Relaxed crystal structures

LaTa3O9 (P4/mmm), relaxed in r2SCAN:
{"group": "P4/mmm", "cell": {"a": 3.879, "c": 12.243}, "sites": [["La", "1a", 0, 0, 0], ["Ta", "2h", 0.5, 0.5, 0.1846], ["Ta", "1d", 0.5, 0.5, 0.5], ["O", "1c", 0.5, 0.5, 0], ["O", "4i", 0, 0.5, 0.1494], ["O", "2h", 0.5, 0.5, 0.3304], ["O", "2e", 0, 0.5, 0.5]]}

LaTa3O9 (P-3m1), relaxed in r2SCAN:
{"group": "P-3m1", "cell": {"a": 5.569, "c": 6.826}, "sites": [["La", "1a", 0, 0, 0], ["Ta", "1b", 0, 0, 0.5], ["Ta", "2d", "1/3", "2/3", 0.1779], ["O", "3e", 0.5, 0, 0], ["O", "6i", 0.1592, 0.3184, 0.3192]]}

Ta2O5 (P6/mmm), relaxed in r2SCAN:
{"group": "P6/mmm", "cell": {"a": 6.574, "c": 3.874}, "sites": [["Ta", "2c", "1/3", "2/3", 0], ["O", "2d", "1/3", "2/3", 0.5], ["O", "3f", 0.5, 0, 0]]}

SrTa4O11 (Cmmm), relaxed in r2SCAN:
{"group": "Cmmm", "cell": {"a": 28.947, "b": 3.9, "c": 3.89}, "sites": [["Sr", "2c", 0.5, 0, 0.5], ["Ta", "4g", 0.0724, 0, 0], ["Ta", "4g", 0.2039, 0, 0], ["O", "2a", 0, 0, 0], ["O", "4g", 0.1383, 0, 0], ["O", "4g", 0.2793, 0, 0], ["O", "4g", 0.4349, 0, 0], ["O", "4h", 0.0641, 0, 0.5], ["O", "4h", 0.205, 0, 0.5]]}
